Relaxed structures: F-43m ZnS(111)B on P63/m Sr3GaN3(0001)

4 cells of ZnS(111)B on 1 of Sr3GaN3(0001), with [1-10] along [11-20]; the film is strained by −0.6% and −0.6% in the plane and +0.4% along its normal. The learned potential PET-MAD placed the film on the substrate, for up to three pairs of terminations. DFT then relaxed up to 6 Å on each side of the interface, with the rest of the substrate held and the rest of the film rigid, and the same atoms of each slab alone.

The interface (9 Ga, 27 N, 32 S, 27 Sr and 32 Zn atoms), relaxed in r2SCAN+rVV10:
127
Lattice="7.5487 0 0 -3.7743 6.5373 0 0 0 60.48" pbc="T T F"
Ga 3.77 2.177 6.849
N 2.725 0.563 7.013
N 5.687 2.08 7.016
Sr 0.81 2.263 6.999
N 2.894 3.886 7.016
Sr -2.224 4.703 7.001
Sr 1.408 6.108 6.998
Sr 2.437 0.483 9.649
Sr 5.912 1.869 9.649
N 0.778 2.618 9.624
Sr 2.974 4.186 9.65
Ga -0.002 4.359 9.614
N -1.901 4.553 9.624
N 1.117 5.906 9.625
N 2.675 0.616 12.341
N 5.677 2.008 12.341
Ga 3.774 2.179 12.341
Sr 0.797 2.339 12.341
N 2.971 3.913 12.341
Sr -2.147 4.678 12.341
Sr 1.35 6.058 12.341
Sr 2.424 0.479 15.041
Sr 5.922 1.86 15.041
N 0.804 2.625 15.041
Sr 2.977 4.199 15.041
Ga 0 4.358 15.041
N -1.903 4.529 15.041
N 1.099 5.921 15.041
N 2.675 0.616 17.742
N 5.677 2.008 17.742
Ga 3.774 2.179 17.742
Sr 0.797 2.339 17.742
N 2.971 3.913 17.742
Sr -2.147 4.678 17.742
Sr 1.35 6.058 17.742
Sr 2.424 0.479 20.442
Sr 5.922 1.86 20.442
N 0.804 2.625 20.442
Sr 2.977 4.199 20.442
Ga 0 4.358 20.442
N -1.903 4.529 20.442
N 1.099 5.921 20.442
N 2.675 0.616 23.143
N 5.677 2.008 23.143
Ga 3.774 2.179 23.143
Sr 0.797 2.339 23.143
N 2.971 3.913 23.143
Sr -2.147 4.678 23.143
Sr 1.35 6.058 23.143
Sr 2.426 0.478 25.807
Sr 5.931 1.861 25.799
N -1.898 4.541 25.844
N 0.807 2.618 25.902
Sr 2.972 4.16 25.857
Ga 0.005 4.349 25.875
N 1.131 5.887 25.851
N 5.62 2.077 28.325
N 2.688 0.599 28.357
Ga 3.757 2.139 28.518
Sr -2.103 4.704 28.504
Sr 1.325 6.147 28.496
Sr 0.699 2.156 28.631
N 2.916 3.926 28.571
Zn 2.928 4.069 30.454
S -0.509 2.187 31.605
S -2.565 5.344 31.555
S 1.331 5.403 31.645
S 3.194 2.195 31.844
Zn -0.68 6.46 32.352
Zn 6.982 0.061 32.484
Zn 5.19 3.204 32.528
Zn 1.231 3.21 32.665
S -0.577 6.512 34.729
S 5.118 3.252 34.845
S 3.209 6.527 34.807
S 1.319 3.269 34.933
Zn 1.332 1.054 35.608
Zn 5.08 1.06 35.596
Zn -0.579 4.376 35.627
Zn 3.239 4.358 35.608
S 1.324 1.077 37.937
S 5.098 1.077 37.937
S -0.563 4.346 37.937
S 3.211 4.346 37.937
Zn -0.563 2.166 38.726
Zn 3.211 2.166 38.726
Zn -2.45 5.435 38.726
Zn 1.324 5.435 38.726
S -0.563 2.167 41.051
S 3.211 2.167 41.051
S -2.451 5.436 41.051
S 1.324 5.436 41.051
Zn 1.324 3.256 41.841
Zn 5.098 3.256 41.841
Zn -0.563 6.524 41.841
Zn 3.211 6.524 41.841
S 1.324 3.256 44.166
S 5.098 3.256 44.166
S -0.563 6.525 44.166
S 3.211 6.525 44.166
Zn 1.324 1.077 44.956
Zn 5.098 1.077 44.956
Zn -0.563 4.345 44.956
Zn 3.211 4.345 44.956
S 1.324 1.077 47.281
S 5.098 1.077 47.281
S -0.563 4.346 47.281
S 3.211 4.346 47.281
Zn -0.563 2.166 48.07
Zn 3.211 2.166 48.07
Zn -2.45 5.435 48.07
Zn 1.324 5.435 48.07
S -0.559 2.166 50.384
S 3.204 2.166 50.385
S -2.452 5.446 50.384
S 1.323 5.437 50.408
Zn 5.097 3.26 51.125
Zn 1.323 3.243 51.229
Zn -0.577 6.535 51.228
Zn 3.222 6.536 51.228
S 3.056 0.08 53.55
S 7.129 0.079 53.549
S 5.093 3.263 53.502
S 1.319 3.09 53.551
Zn 5.093 0.95 53.653
Zn -0.452 4.42 53.652
Zn 3.089 4.419 53.654

The strained slab of F-43m ZnS(111)B alone (32 S and 32 Zn atoms), relaxed in r2SCAN+rVV10:
64
Lattice="7.5487 0 0 -3.7743 6.5373 0 0 0 35.84" pbc="T T F"
Zn 3.214 4.355 6.516
S -0.559 2.177 7.25
S 3.215 2.243 7.338
S -2.505 5.412 7.336
S 1.385 5.412 7.338
Zn -0.561 6.534 7.995
Zn 6.989 0.15 8.248
Zn 1.195 3.189 8.249
Zn 5.235 3.19 8.248
S -0.56 6.533 10.371
S 1.325 3.263 10.545
S 5.105 3.263 10.544
S 3.215 6.536 10.544
Zn 1.349 1.073 11.284
Zn 5.081 1.073 11.284
Zn -0.559 4.378 11.284
Zn 3.215 4.354 11.288
S 1.328 1.083 13.609
S 5.102 1.083 13.609
S -0.559 4.351 13.609
S 3.215 4.351 13.609
Zn -0.559 2.172 14.399
Zn 3.215 2.172 14.399
Zn -2.446 5.44 14.399
Zn 1.328 5.44 14.399
S -0.559 2.172 16.724
S 3.215 2.172 16.724
S -2.446 5.441 16.724
S 1.328 5.441 16.724
Zn 1.328 3.261 17.514
Zn 5.103 3.261 17.514
Zn -0.559 6.53 17.514
Zn 3.215 6.53 17.514
S 1.328 3.262 19.839
S 5.102 3.262 19.839
S -0.559 6.531 19.839
S 3.215 6.531 19.839
Zn 1.328 1.082 20.628
Zn 5.103 1.082 20.628
Zn -0.559 4.351 20.628
Zn 3.215 4.351 20.628
S 1.328 1.083 22.953
S 5.102 1.083 22.953
S -0.559 4.351 22.953
S 3.215 4.351 22.953
Zn -0.559 2.172 23.743
Zn 3.215 2.172 23.743
Zn -2.446 5.44 23.743
Zn 1.328 5.44 23.743
S -0.555 2.172 26.057
S 3.208 2.171 26.057
S 1.327 5.442 26.081
S -2.448 5.451 26.057
Zn 5.101 3.265 26.798
Zn 3.201 0.003 26.901
Zn 7.001 0.004 26.901
Zn 1.327 3.248 26.902
S 3.061 0.086 29.222
S 7.134 0.085 29.222
S 1.323 3.095 29.224
S 5.097 3.269 29.175
Zn 5.097 0.955 29.326
Zn -0.448 4.425 29.325
Zn 3.093 4.424 29.326

The interface (9 Ga, 27 N, 32 S, 27 Sr and 32 Zn atoms), relaxed in r2SCAN+rVV10:
127
Lattice="7.5487 0 0 -3.7743 6.5373 0 0 0 64" pbc="T T F"
Ga 3.77 2.177 7.574
N 2.725 0.563 7.738
N 5.687 2.08 7.741
Sr 0.81 2.263 7.724
N 2.894 3.886 7.741
Sr -2.224 4.703 7.726
Sr 1.408 6.108 7.722
N 0.778 2.618 10.349
Ga -0.002 4.359 10.338
N -1.901 4.553 10.348
N 1.117 5.906 10.35
Sr 2.437 0.483 10.374
Sr 5.912 1.869 10.374
Sr 2.974 4.186 10.374
N 2.675 0.616 13.066
N 5.677 2.008 13.066
Ga 3.774 2.179 13.066
Sr 0.797 2.339 13.066
N 2.971 3.913 13.066
Sr -2.147 4.678 13.066
Sr 1.35 6.058 13.066
Sr 2.424 0.479 15.766
Sr 5.922 1.86 15.766
N 0.804 2.625 15.766
Sr 2.977 4.199 15.766
Ga 0 4.358 15.766
N -1.903 4.529 15.766
N 1.099 5.921 15.766
N 2.675 0.616 18.467
N 5.677 2.008 18.467
Ga 3.774 2.179 18.467
Sr 0.797 2.339 18.467
N 2.971 3.913 18.467
Sr -2.147 4.678 18.467
Sr 1.35 6.058 18.467
Sr 2.424 0.479 21.167
Sr 5.922 1.86 21.167
N 0.804 2.625 21.167
Sr 2.977 4.199 21.167
Ga 0 4.358 21.167
N -1.903 4.529 21.167
N 1.099 5.921 21.167
N 2.675 0.616 23.868
N 5.677 2.008 23.868
Ga 3.774 2.179 23.868
Sr 0.797 2.339 23.868
N 2.971 3.913 23.868
Sr -2.147 4.678 23.868
Sr 1.35 6.058 23.868
Sr 2.441 0.471 26.553
Sr 5.922 1.865 26.554
N 0.8 2.611 26.598
Sr 2.974 4.157 26.578
Ga 0.001 4.346 26.599
N -1.901 4.536 26.581
N 1.125 5.887 26.557
N 2.744 0.592 29.096
N 5.671 2.069 29.098
Sr 1.403 6.1 29.22
Sr 0.792 2.246 29.292
Ga 3.781 2.171 29.287
N 2.91 3.882 29.257
Sr -2.186 4.707 29.278
S 0.868 0.291 32.028
S -0.866 3.578 32.058
S 4.784 0.317 32.167
Zn 2.801 1.057 32.9
Zn 6.624 1.422 32.971
Zn -2.54 4.811 32.992
Zn 0.683 4.846 33.097
S 2.853 1.4 35.227
S 6.642 1.408 35.304
S 1 4.649 35.343
S 4.746 4.65 35.272
Zn 0.98 2.456 36.087
Zn 4.745 2.462 36.07
Zn -0.911 5.766 36.086
Zn 2.882 5.781 36.077
S 0.978 2.481 38.404
S 4.752 2.481 38.404
S -0.909 5.75 38.404
S 2.865 5.75 38.404
Zn 0.978 0.301 39.193
Zn 4.753 0.301 39.193
Zn -0.909 3.57 39.193
Zn 2.865 3.57 39.193
S 0.978 0.302 41.518
S 4.752 0.302 41.518
S -0.909 3.571 41.518
S 2.865 3.571 41.518
Zn 2.865 1.391 42.308
Zn 6.64 1.391 42.308
Zn 0.978 4.659 42.308
Zn 4.753 4.659 42.308
S 2.865 1.391 44.633
S 6.64 1.391 44.633
S 0.978 4.66 44.633
S 4.752 4.66 44.633
Zn 0.978 2.48 45.423
Zn 4.753 2.48 45.423
Zn -0.909 5.749 45.423
Zn 2.865 5.749 45.423
S 0.978 2.481 47.748
S 4.752 2.481 47.748
S -0.909 5.75 47.748
S 2.865 5.75 47.748
Zn 0.978 0.301 48.537
Zn 4.753 0.301 48.537
Zn -0.909 3.57 48.537
Zn 2.865 3.57 48.537
S 4.751 0.307 50.811
S 0.976 0.225 50.875
S -0.979 3.611 50.876
S 2.934 3.615 50.877
Zn 2.85 1.403 51.525
Zn 6.652 1.401 51.521
Zn 0.976 4.65 51.523
Zn 4.752 4.662 52.023
S 2.867 1.395 53.829
S 6.635 1.393 53.827
S 0.975 4.674 53.826
Zn 0.976 2.487 54.056
S 4.751 4.666 54.468
Zn 4.754 2.23 54.947
Zn -0.678 5.891 54.959
Zn 2.633 5.888 54.954
S 4.754 0.313 56.396

The strained slab of F-43m ZnS(111)B alone (32 S and 32 Zn atoms), relaxed in r2SCAN+rVV10:
64
Lattice="7.5487 0 0 -3.7743 6.5373 0 0 0 38.4" pbc="T T F"
S 0.955 0.314 7.031
S 4.813 0.314 7.031
S -0.89 3.51 7.031
Zn 6.658 1.379 7.94
Zn 2.884 0.927 7.982
Zn -2.386 4.874 7.982
Zn 0.605 4.874 7.982
S 2.883 1.395 10.249
S 1.012 4.637 10.248
S 4.755 4.637 10.248
S 6.658 1.377 10.278
Zn 0.977 2.456 11.043
Zn 4.789 2.455 11.043
Zn 2.883 5.757 11.043
Zn -0.891 5.735 11.058
S 0.996 2.464 13.369
S 4.771 2.464 13.369
S -0.891 5.733 13.369
S 2.884 5.733 13.369
Zn 0.997 0.284 14.158
Zn 4.771 0.284 14.158
Zn -0.891 3.553 14.158
Zn 2.884 3.553 14.158
S 0.996 0.285 16.483
S 4.771 0.285 16.483
S -0.891 3.554 16.483
S 2.884 3.554 16.483
Zn 2.884 1.374 17.273
Zn 6.658 1.374 17.273
Zn 0.997 4.642 17.273
Zn 4.771 4.642 17.273
S 2.884 1.374 19.598
S 6.658 1.374 19.598
S 0.996 4.643 19.598
S 4.771 4.643 19.598
Zn 0.997 2.463 20.388
Zn 4.771 2.463 20.388
Zn -0.891 5.732 20.388
Zn 2.884 5.732 20.388
S 0.996 2.464 22.713
S 4.771 2.464 22.713
S -0.891 5.733 22.713
S 2.884 5.733 22.713
Zn 0.997 0.284 23.502
Zn 4.771 0.284 23.502
Zn -0.891 3.553 23.502
Zn 2.884 3.553 23.502
S 0.995 0.207 25.84
S 4.769 0.29 25.776
S -0.961 3.594 25.841
S 2.952 3.598 25.842
Zn 2.868 1.385 26.489
Zn 6.671 1.383 26.486
Zn 0.995 4.633 26.487
Zn 4.771 4.645 26.988
S 2.885 1.378 28.794
S 6.653 1.376 28.791
S 0.994 4.657 28.791
Zn 0.994 2.47 29.021
S 4.77 4.649 29.433
Zn 4.772 2.213 29.912
Zn -0.66 5.874 29.924
Zn 2.652 5.871 29.919
S 4.773 0.296 31.361
